Relaxed structures from a DFT study of these cases:
- MoCl5 adsorbed on a full inhibitor layer of aniline (bound by aniline + OH* → C6H6N* + H2O; 2.3 per nm²) on hydroxylated monoclinic ZrO2(-111), with 4.5 bridging OH per nm²
- the reaction MoCl5 → MoCl4* + Cl* at a full inhibitor layer of aniline (bound by aniline + OH* → C6H6N* + H2O; 2.3 per nm²) on hydroxylated monoclinic ZrO2(-111), with 4.5 bridging OH per nm²
- the reaction [C6H6N]* + MoCl5 → Cl* + [C6H6N]MoCl4* at a full inhibitor layer of aniline (bound by aniline + OH* → C6H6N* + H2O; 2.3 per nm²) on hydroxylated monoclinic ZrO2(-111), with 4.5 bridging OH per nm²
- the reaction O-H* + MoCl5 → O-MoCl4* + HCl at a full inhibitor layer of aniline (bound by aniline + OH* → C6H6N* + H2O; 2.3 per nm²) on hydroxylated monoclinic ZrO2(-111), with 4.5 bridging OH per nm²
- MoCl5 adsorbed on a full inhibitor layer of aniline (bound by aniline + OH* → C6H6N* + H2O; 2.3 per nm²), less one molecule per cell, on hydroxylated monoclinic ZrO2(-111), with 4.5 bridging OH per nm²
- the reaction MoCl5 → MoCl4* + Cl* at a full inhibitor layer of aniline (bound by aniline + OH* → C6H6N* + H2O; 2.3 per nm²), less one molecule per cell, on hydroxylated monoclinic ZrO2(-111), with 4.5 bridging OH per nm²
- the reaction O-H* + MoCl5 → O-MoCl4* + HCl at a full inhibitor layer of aniline (bound by aniline + OH* → C6H6N* + H2O; 2.3 per nm²), less one molecule per cell, on hydroxylated monoclinic ZrO2(-111), with 4.5 bridging OH per nm²
- the reaction [C6H6N]* + MoCl5 → Cl* + [C6H6N]MoCl4 at a full inhibitor layer of aniline (bound by aniline + OH* → C6H6N* + H2O; 2.3 per nm²), less one molecule per cell, on hydroxylated monoclinic ZrO2(-111), with 4.5 bridging OH per nm²

They can include metastable forms and reference structures, such as a clean host or a free molecule. Learned potentials proposed many of the starting structures, and made any amorphous part.

A slab (C12Cl4H21MoN2O76Zr36, net moment 1 μB), relaxed in r2SCAN+rVV10 with the first 45 atoms held:
152
Lattice="11.9703 0 0 -4.9808 11.1149 0 0 0 27.5" pbc="T T F"
H 0.136 2.003 6.001
H 6.455 5.707 6.001
H 0.808 9.414 6
H 7.439 2.711 6.131
H 1.79 6.416 6.131
H -3.862 10.115 6.135
O -0.314 2.757 6.399
O 6.005 6.461 6.4
O 0.357 10.167 6.4
O 7.946 3.331 6.665
O 2.297 7.037 6.664
O -3.355 10.739 6.665
O 10.665 0.424 7.316
O 5.014 4.129 7.315
O -0.636 7.834 7.316
O 4.149 0.677 7.63
O 8.146 0.699 7.563
Zr 9.684 2.355 7.648
O -1.501 4.382 7.631
O 2.496 4.404 7.561
Zr 4.033 6.059 7.648
O -3.155 8.109 7.562
O 4.819 8.087 7.63
Zr -1.617 9.764 7.647
Zr 3.741 2.632 8.046
Zr -1.91 6.337 8.046
Zr 4.411 10.042 8.046
Zr 6.226 0.108 8.101
Zr 0.575 3.813 8.1
Zr 6.894 7.518 8.101
O 1.751 2.014 8.175
O 8.07 5.719 8.178
O 2.42 9.424 8.178
Zr 0.501 0.4 8.405
Zr 6.821 4.106 8.405
Zr 1.17 7.811 8.405
O 5.89 2.14 8.743
O 0.24 5.845 8.743
O 6.559 9.55 8.743
O -0.659 2.231 9.026
O 5.661 5.936 9.027
O 0.01 9.641 9.027
O 8.57 3.07 9.241
O 2.919 6.775 9.241
O -2.731 10.48 9.241
O 3.791 3.024 9.989
O -1.849 6.72 9.987
O 4.467 10.42 9.995
O 6.679 0.177 10.31
O 1.029 3.882 10.306
O 7.349 7.608 10.316
O 0.255 0.313 10.54
O 6.561 4.025 10.539
O 0.916 7.725 10.542
Zr 5.548 2.043 10.869
Zr -0.093 5.733 10.869
Zr 6.205 9.448 10.867
O 4.245 0.469 11.034
Zr -0.26 2.326 11.127
O -1.402 4.173 11.056
O 4.912 7.882 11.057
Zr 0.414 9.733 11.126
Zr 6.054 6.039 11.151
Zr 8.612 3.543 11.261
Zr 2.964 7.24 11.279
Zr -2.67 10.967 11.253
O 9.751 1.739 11.407
O 4.104 5.44 11.43
O -1.557 9.149 11.422
Zr 8.437 0.169 11.6
Zr 2.786 3.863 11.604
Zr -2.856 7.555 11.577
O 1.802 1.865 11.9
O 8.113 5.573 11.878
O 2.476 9.269 11.895
O 7.305 1.984 12.057
O 1.654 5.681 12.069
O -4.001 9.396 12.112
O 4.528 2.932 12.465
O -1.111 6.638 12.462
O 5.252 10.392 12.473
O -0.182 2.787 13.139
O 0.468 10.22 13.127
O 6.123 6.539 13.166
O 8.934 3.637 13.442
O -2.38 11.05 13.436
O 3.29 7.325 13.478
O 8.115 0.055 13.709
O 2.471 3.756 13.743
O -3.177 7.451 13.697
Zr 7.85 5.453 14.038
Zr 2.199 9.168 14.042
Zr 1.536 1.768 14.064
O 6.528 3.894 14.235
Zr -3.608 9.451 14.25
O 0.87 7.614 14.269
Zr 7.692 2.069 14.367
Zr 2.059 5.779 14.4
O 0.29 0.174 14.493
O 5.729 1.468 14.532
Zr 4.547 3.318 14.464
O 0.088 5.178 14.547
Zr -1.104 7.015 14.453
Zr 5.205 10.721 14.471
Zr -1.256 3.582 14.617
O 6.407 8.902 14.576
Zr -0.582 10.987 14.626
Zr 5.075 7.286 14.715
O 9.768 1.659 14.902
O 4.13 5.343 14.97
O -1.626 9.094 14.966
O -2.343 5.411 15.142
O 3.966 9.137 15.103
O 3.292 1.68 15.158
O 0.37 2.669 15.726
O 6.79 6.325 15.661
O 1.056 10.077 15.671
H 0.151 1.986 16.375
N 7.742 2.601 16.464
H 6.743 5.871 16.516
N 2.112 6.336 16.485
H 1.013 9.556 16.489
H 5.159 2.077 16.629
O -3.831 9.26 16.615
H -0.481 5.862 16.697
H 8.657 2.598 16.902
H 3.028 6.325 16.922
C 5.445 2.987 17.141
C 6.825 3.279 17.236
C -0.174 6.794 17.157
C 1.21 7.07 17.226
Cl 10.502 0.046 17.277
Cl 5.357 8.028 17.73
H 3.446 3.418 17.781
H -2.159 7.313 17.772
C -1.107 7.574 17.834
C 4.492 3.693 17.873
Mo 7.155 9.581 17.943
C 7.197 4.295 18.141
C 1.606 8.14 18.055
H 2.663 8.371 18.145
H 8.25 4.532 18.264
C -0.703 8.66 18.599
C 4.879 4.713 18.727
C 0.663 8.913 18.722
Cl 1.215 0.284 18.918
C 6.241 4.985 18.873
H -1.427 9.271 19.121
H 4.146 5.271 19.297
H 1.003 9.737 19.34
H 6.562 5.765 19.552
Cl 7.832 8.312 19.732

A slab (C12H22N2O76Zr36), relaxed in r2SCAN+rVV10 with the first 45 atoms held:
148
Lattice="11.9703 0 0 -4.9808 11.1149 0 0 0 27.5" pbc="T T F"
H 0.136 2.003 6.001
H 6.455 5.707 6.001
H 0.808 9.414 6
H 7.439 2.711 6.131
H 1.79 6.416 6.131
H -3.862 10.115 6.135
O -0.314 2.757 6.399
O 6.005 6.461 6.4
O 0.357 10.167 6.4
O 7.946 3.331 6.665
O 2.297 7.037 6.664
O -3.355 10.739 6.665
O 10.665 0.424 7.316
O 5.014 4.129 7.315
O -0.636 7.834 7.316
O 4.149 0.677 7.63
O 8.146 0.699 7.563
Zr 9.684 2.355 7.648
O -1.501 4.382 7.631
O 2.496 4.404 7.561
Zr 4.033 6.059 7.648
O -3.155 8.109 7.562
O 4.819 8.087 7.63
Zr -1.617 9.764 7.647
Zr 3.741 2.632 8.046
Zr -1.91 6.337 8.046
Zr 4.411 10.042 8.046
Zr 6.226 0.108 8.101
Zr 0.575 3.813 8.1
Zr 6.894 7.518 8.101
O 1.751 2.014 8.175
O 8.07 5.719 8.178
O 2.42 9.424 8.178
Zr 0.501 0.4 8.405
Zr 6.821 4.106 8.405
Zr 1.17 7.811 8.405
O 5.89 2.14 8.743
O 0.24 5.845 8.743
O 6.559 9.55 8.743
O -0.659 2.231 9.026
O 5.661 5.936 9.027
O 0.01 9.641 9.027
O 8.57 3.07 9.241
O 2.919 6.775 9.241
O -2.731 10.48 9.241
O 3.799 3.036 9.982
O -1.862 6.715 9.989
O 4.471 10.424 9.998
O 6.681 0.177 10.316
O 1.025 3.89 10.298
O 7.357 7.605 10.322
O 0.248 0.31 10.543
O 6.565 4.023 10.538
O 0.916 7.734 10.546
Zr 5.551 2.036 10.863
Zr -0.097 5.735 10.852
Zr 6.223 9.44 10.861
O 4.245 0.47 11.027
O 4.914 7.883 11.03
Zr -0.263 2.327 11.12
O -1.405 4.163 11.057
Zr 6.057 6.034 11.133
Zr 0.398 9.746 11.171
Zr 8.613 3.53 11.272
Zr 2.962 7.26 11.275
Zr -2.675 10.964 11.252
O 9.753 1.721 11.424
O 4.113 5.454 11.443
O -1.565 9.143 11.41
Zr 8.422 0.161 11.595
Zr 2.785 3.881 11.578
Zr -2.866 7.565 11.604
O 1.802 1.885 11.869
O 8.112 5.55 11.902
O 2.466 9.282 11.912
O 7.296 1.979 12.07
O 1.656 5.694 12.056
O -3.998 9.407 12.133
O 4.536 2.941 12.446
O -1.118 6.615 12.442
O 5.236 10.327 12.479
O -0.187 2.781 13.134
O 6.154 6.603 13.136
O 0.455 10.222 13.181
O -2.344 11.094 13.396
O 8.94 3.592 13.472
O 3.303 7.355 13.466
O 8.134 0.065 13.717
O 2.475 3.779 13.705
O -3.212 7.432 13.716
Zr 1.56 1.787 14.018
Zr 7.869 5.461 14.05
Zr 2.172 9.188 14.061
O 6.544 3.905 14.258
O 0.913 7.579 14.28
Zr -3.529 9.509 14.329
O 0.261 0.22 14.392
Zr 7.67 2.045 14.407
Zr 4.559 3.331 14.422
Zr 2.076 5.781 14.384
Zr -1.083 6.967 14.411
Zr 5.237 10.713 14.428
O 5.717 1.471 14.596
Zr -1.246 3.558 14.626
O 0.117 5.126 14.565
Zr 5.095 7.299 14.647
O -1.483 8.942 14.709
O 6.495 8.949 14.785
Zr -0.683 10.975 14.752
O 4.147 5.377 14.94
O 9.787 1.606 15.031
O 3.299 1.787 15.138
O 3.997 9.136 15.142
O -2.34 5.378 15.159
O 0.371 2.623 15.744
O 6.742 6.352 15.695
O 1.049 10.066 15.714
O -2.577 10.537 16.043
H 0.014 1.845 16.187
H 2.007 0.193 16.462
N 7.728 2.611 16.51
H 6.634 5.757 16.452
N 2.13 6.278 16.5
H 1.027 9.55 16.533
H 5.12 2.226 16.688
H -0.485 5.921 16.668
H 8.664 2.647 16.899
H 3.06 6.268 16.905
C 5.459 3.125 17.187
C -0.137 6.82 17.166
C 6.852 3.356 17.259
C 1.259 7.026 17.253
H -2.104 7.454 17.726
H 3.487 3.71 17.78
C -1.04 7.643 17.83
C 4.547 3.925 17.868
C 7.275 4.402 18.11
C 1.693 8.058 18.113
H 8.338 4.606 18.202
H 2.759 8.24 18.214
C -0.592 8.691 18.625
C 4.983 4.981 18.66
C 6.357 5.191 18.79
C 0.783 8.867 18.781
H -1.293 9.347 19.122
H 4.275 5.604 19.193
H 6.721 5.995 19.421
H 1.154 9.666 19.414

A slab (C12Cl5H22MoN2O76Zr36, net moment 1 μB), relaxed in r2SCAN+rVV10 with the first 45 atoms held:
154
Lattice="11.9703 0 0 -4.9808 11.1149 0 0 0 27.5" pbc="T T F"
H 0.136 2.003 6.001
H 6.455 5.707 6.001
H 0.808 9.414 6
H 7.439 2.711 6.131
H 1.79 6.416 6.131
H -3.862 10.115 6.135
O -0.314 2.757 6.399
O 6.005 6.461 6.4
O 0.357 10.167 6.4
O 7.946 3.331 6.665
O 2.297 7.037 6.664
O -3.355 10.739 6.665
O 10.665 0.424 7.316
O 5.014 4.129 7.315
O -0.636 7.834 7.316
O 4.149 0.677 7.63
O 8.146 0.699 7.563
Zr 9.684 2.355 7.648
O -1.501 4.382 7.631
O 2.496 4.404 7.561
Zr 4.033 6.059 7.648
O -3.155 8.109 7.562
O 4.819 8.087 7.63
Zr -1.617 9.764 7.647
Zr 3.741 2.632 8.046
Zr -1.91 6.337 8.046
Zr 4.411 10.042 8.046
Zr 6.226 0.108 8.101
Zr 0.575 3.813 8.1
Zr 6.894 7.518 8.101
O 1.751 2.014 8.175
O 8.07 5.719 8.178
O 2.42 9.424 8.178
Zr 0.501 0.4 8.405
Zr 6.821 4.106 8.405
Zr 1.17 7.811 8.405
O 5.89 2.14 8.743
O 0.24 5.845 8.743
O 6.559 9.55 8.743
O -0.659 2.231 9.026
O 5.661 5.936 9.027
O 0.01 9.641 9.027
O 8.57 3.07 9.241
O 2.919 6.775 9.241
O -2.731 10.48 9.241
O 3.804 3.011 9.995
O -1.864 6.722 9.981
O 4.472 10.414 9.998
O 6.688 0.193 10.328
O 1.027 3.886 10.305
O 7.347 7.607 10.315
O 0.241 0.315 10.549
O 6.572 4.013 10.539
O 0.909 7.731 10.543
Zr 5.542 2.033 10.85
Zr -0.093 5.744 10.85
Zr 6.219 9.444 10.88
O 4.243 0.477 11.028
O -1.401 4.167 11.035
O 4.911 7.877 11.046
Zr 6.052 6.035 11.121
Zr -0.265 2.331 11.155
Zr 0.392 9.751 11.177
Zr 8.64 3.559 11.252
Zr 2.957 7.243 11.275
Zr -2.685 10.966 11.259
O 9.735 1.727 11.43
O 4.105 5.437 11.408
O -1.561 9.149 11.409
Zr 8.454 0.12 11.592
Zr 2.782 3.877 11.591
Zr -2.871 7.574 11.588
O 1.802 1.886 11.868
O 8.106 5.57 11.874
O 2.449 9.264 11.906
O 7.299 1.982 12.113
O 1.648 5.68 12.052
O -4.002 9.404 12.114
O -1.135 6.619 12.427
O 4.617 2.968 12.479
O 5.217 10.312 12.5
O 6.128 6.523 13.136
O -0.222 2.766 13.177
O 0.446 10.268 13.189
O 8.925 3.662 13.431
O 3.295 7.286 13.446
O -2.354 11.073 13.398
O 8.112 0.025 13.702
O 2.498 3.774 13.69
O -3.233 7.451 13.701
Zr 1.535 1.757 14.021
Zr 7.87 5.485 14.031
Zr 2.155 9.155 14.051
Zr 7.677 2.035 14.183
O 0.895 7.565 14.212
O 0.201 0.188 14.316
Zr -3.567 9.51 14.335
Zr 2.064 5.757 14.386
Zr -1.094 6.987 14.396
Zr 4.578 3.298 14.451
Zr 5.197 10.721 14.516
O 6.632 3.878 14.557
O 0.101 5.149 14.576
Zr 5.079 7.289 14.641
O 5.786 1.486 14.748
Zr -1.261 3.583 14.742
O -1.496 8.957 14.736
O 6.466 8.91 14.771
Zr -0.688 10.962 14.786
O 9.597 1.698 14.967
O 4.164 5.327 15.003
O 3.327 1.77 15.079
O -2.358 5.432 15.109
O 3.969 9.078 15.064
O 0.495 2.615 15.641
O 6.69 6.326 15.736
O 1.036 9.988 15.714
O -2.675 10.548 16.031
H 6.34 5.519 16.133
H 1.818 0.112 16.512
N 2.157 6.386 16.458
H 1.001 9.432 16.507
H 0.472 2.355 16.57
H -0.455 6.026 16.598
H 3.082 6.36 16.871
C -0.109 6.878 17.173
C 1.284 7.078 17.27
Cl 4.742 10.85 17.264
Cl -1.535 3.741 17.429
H 8.277 3.378 17.741
H 3.844 4.064 17.786
C 4.486 3.195 17.88
C 5.861 3.345 17.908
H 6.312 4.332 17.868
H -2.064 7.34 17.907
H 2.852 1.803 17.972
C 3.927 1.922 17.998
C -1.004 7.557 17.99
C 4.754 0.812 18.137
C 6.703 2.224 18.076
N 8.068 2.45 18.1
H 6.776 0.084 18.249
C 6.134 0.951 18.177
C 1.73 8.008 18.234
H -0.664 10.938 18.213
H 2.795 8.196 18.338
Cl 0.1 1.319 18.702
Mo 9.732 1.659 18.776
C -0.547 8.466 18.934
C 0.828 8.671 19.055
H -1.24 8.98 19.587
H 1.207 9.358 19.804
Cl 8.686 0.225 20.188
Cl 10.052 3.049 20.593

A slab (C6ClH16NO76Zr36), relaxed in r2SCAN+rVV10 with the first 45 atoms held:
136
Lattice="11.9703 0 0 -4.9808 11.1149 0 0 0 27.5" pbc="T T F"
H 0.136 2.003 6.001
H 6.455 5.707 6.001
H 0.808 9.414 6
H 7.439 2.711 6.131
H 1.79 6.416 6.131
H -3.862 10.115 6.135
O -0.314 2.757 6.399
O 6.005 6.461 6.4
O 0.357 10.167 6.4
O 7.946 3.331 6.665
O 2.297 7.037 6.664
O -3.355 10.739 6.665
O 10.665 0.424 7.316
O 5.014 4.129 7.315
O -0.636 7.834 7.316
O 4.149 0.677 7.63
O 8.146 0.699 7.563
Zr 9.684 2.355 7.648
O -1.501 4.382 7.631
O 2.496 4.404 7.561
Zr 4.033 6.059 7.648
O -3.155 8.109 7.562
O 4.819 8.087 7.63
Zr -1.617 9.764 7.647
Zr 3.741 2.632 8.046
Zr -1.91 6.337 8.046
Zr 4.411 10.042 8.046
Zr 6.226 0.108 8.101
Zr 0.575 3.813 8.1
Zr 6.894 7.518 8.101
O 1.751 2.014 8.175
O 8.07 5.719 8.178
O 2.42 9.424 8.178
Zr 0.501 0.4 8.405
Zr 6.821 4.106 8.405
Zr 1.17 7.811 8.405
O 5.89 2.14 8.743
O 0.24 5.845 8.743
O 6.559 9.55 8.743
O -0.659 2.231 9.026
O 5.661 5.936 9.027
O 0.01 9.641 9.027
O 8.57 3.07 9.241
O 2.919 6.775 9.241
O -2.731 10.48 9.241
O 3.803 3.017 9.992
O -1.868 6.707 9.984
O 4.473 10.403 9.991
O 6.684 0.191 10.319
O 1.02 3.889 10.313
O 7.352 7.601 10.315
O 0.241 0.316 10.55
O 6.572 4.015 10.538
O 0.906 7.727 10.538
Zr 5.539 2.035 10.845
Zr -0.094 5.744 10.851
Zr 6.234 9.435 10.858
O 4.245 0.477 11.024
O 4.918 7.875 11.049
O -1.4 4.162 11.068
Zr 6.053 6.032 11.129
Zr -0.27 2.333 11.186
Zr 0.386 9.742 11.175
Zr 8.638 3.551 11.263
Zr 2.959 7.245 11.276
Zr -2.687 10.974 11.257
O 9.726 1.718 11.422
O 4.107 5.439 11.418
O -1.567 9.151 11.403
Zr 8.431 0.123 11.561
Zr 2.775 3.881 11.586
Zr -2.867 7.573 11.594
O 1.803 1.893 11.868
O 8.105 5.556 11.894
O 2.447 9.252 11.895
O 7.293 1.986 12.109
O 1.653 5.692 12.055
O -3.999 9.411 12.109
O -1.12 6.638 12.423
O 4.606 2.964 12.466
O 5.219 10.31 12.464
O -0.24 2.703 13.217
O 6.12 6.52 13.153
O 0.446 10.248 13.183
O -2.342 11.091 13.393
O 8.932 3.625 13.478
O 3.306 7.314 13.475
O 8.087 0.003 13.644
O 2.494 3.776 13.681
O -3.236 7.459 13.688
Zr 1.531 1.77 14.029
Zr 7.865 5.472 14.048
Zr 2.16 9.164 14.056
Zr 7.688 2.009 14.192
O 0.909 7.565 14.246
O 0.222 0.176 14.321
Zr -3.551 9.512 14.325
Zr 4.58 3.306 14.426
Zr 2.054 5.752 14.4
Zr -1.092 6.986 14.395
Zr 5.21 10.705 14.417
O 6.624 3.867 14.548
O 0.086 5.139 14.572
O 5.781 1.484 14.735
Zr 5.081 7.287 14.66
O -1.495 8.961 14.721
Zr -1.28 3.59 14.84
O 6.47 8.908 14.76
Zr -0.688 10.969 14.774
O 9.585 1.556 14.974
O 4.156 5.323 15.007
O 3.336 1.793 15.122
O -2.362 5.466 15.087
O 3.978 9.131 15.132
O 0.515 2.613 15.666
O 6.714 6.355 15.742
O 1.042 10.033 15.706
O -2.639 10.564 16.022
H 6.486 5.61 16.308
H 1.896 0.185 16.455
N 2.103 6.28 16.489
H 1.026 9.518 16.528
H 0.654 2.748 16.606
H -0.543 5.992 16.715
H 3.025 6.232 16.908
C -0.15 6.894 17.174
C 1.251 7.059 17.246
Cl 10.183 3.556 17.289
H -2.082 7.569 17.792
C -1.013 7.739 17.863
C 1.732 8.072 18.1
H 2.805 8.217 18.19
C -0.52 8.768 18.656
C 0.86 8.905 18.79
H -1.194 9.432 19.181
H 1.268 9.683 19.426
